Relaxed crystal structures

Ba2Ca3Cu4HgO10 (P4/mmm), relaxed in r2SCAN:
{"group": "P4/mmm", "cell": {"a": 3.845, "c": 19.198}, "sites": [["Ba", "2g", 0, 0, 0.346], ["Ca", "1a", 0, 0, 0], ["Ca", "2g", 0, 0, 0.165], ["Cu", "2h", 0.5, 0.5, 0.0825], ["Cu", "2h", 0.5, 0.5, 0.2427], ["Hg", "1d", 0.5, 0.5, 0.5], ["O", "2h", 0.5, 0.5, 0.3971], ["O", "4i", 0, 0.5, 0.0823], ["O", "4i", 0, 0.5, 0.2457]]}

BaYCuCoO5 (P4mm), relaxed in r2SCAN:
{"group": "P4mm", "cell": {"a": 3.861, "c": 7.599}, "sites": [["Ba", "1a", 0, 0, 0], ["Y", "1a", 0, 0, 0.5196], ["Co", "1b", 0.5, 0.5, 0.2751], ["Cu", "1b", 0.5, 0.5, 0.7339], ["O", "1b", 0.5, 0.5, 0.041], ["O", "2c", 0.5, 0, 0.3414], ["O", "2c", 0.5, 0, 0.7134]]}

Ba2Cu2MnO2Se2 (I4/mmm), relaxed in r2SCAN:
{"group": "I4/mmm", "cell": {"a": 4.205, "c": 19.064}, "sites": [["Ba", "4e", 0, 0, 0.4074], ["Mn", "2a", 0, 0, 0], ["O", "4c", 0, 0.5, 0], ["Cu", "4d", 0, 0.5, 0.25], ["Se", "4e", 0, 0, 0.1769]]}

Ba2Mn2CuAlP4 (P-4m2), relaxed in r2SCAN:
{"group": "P-4m2", "cell": {"a": 3.964, "c": 13.237}, "sites": [["Mn", "1a", 0, 0, 0], ["Mn", "1b", 0.5, 0.5, 0], ["Cu", "1d", 0, 0, 0.5], ["Al", "1c", 0.5, 0.5, 0.5], ["P", "2g", 0, 0.5, 0.1053], ["P", "2g", 0, 0.5, 0.3939], ["Ba", "2g", 0, 0.5, 0.7493]]}

Ba2Mn2CuAlAs4 (P-4m2), relaxed in r2SCAN:
{"group": "P-4m2", "cell": {"a": 4.082, "c": 13.639}, "sites": [["Mn", "1a", 0, 0, 0], ["Mn", "1b", 0.5, 0.5, 0], ["Cu", "1d", 0, 0, 0.5], ["Al", "1c", 0.5, 0.5, 0.5], ["As", "2g", 0, 0.5, 0.1105], ["As", "2g", 0, 0.5, 0.3904], ["Ba", "2g", 0, 0.5, 0.7485]]}

Ba2Mn2CuGaP4 (P-4m2), relaxed in r2SCAN:
{"group": "P-4m2", "cell": {"a": 3.977, "c": 13.191}, "sites": [["Mn", "1a", 0, 0, 0], ["Mn", "1b", 0.5, 0.5, 0], ["Cu", "1d", 0, 0, 0.5], ["Ga", "1c", 0.5, 0.5, 0.5], ["P", "2g", 0, 0.5, 0.1052], ["P", "2g", 0, 0.5, 0.3921], ["Ba", "2g", 0, 0.5, 0.7487]]}

Ba2Cu3O4Cl2 (I4/mmm), relaxed in r2SCAN:
{"group": "I4/mmm", "cell": {"a": 5.495, "c": 14.158}, "sites": [["Ba", "4e", 0, 0, 0.3623], ["Cu", "4c", 0, 0.5, 0], ["Cu", "2a", 0, 0, 0], ["O", "8h", 0.2475, 0.2475, 0], ["Cl", "4d", 0, 0.5, 0.25]]}
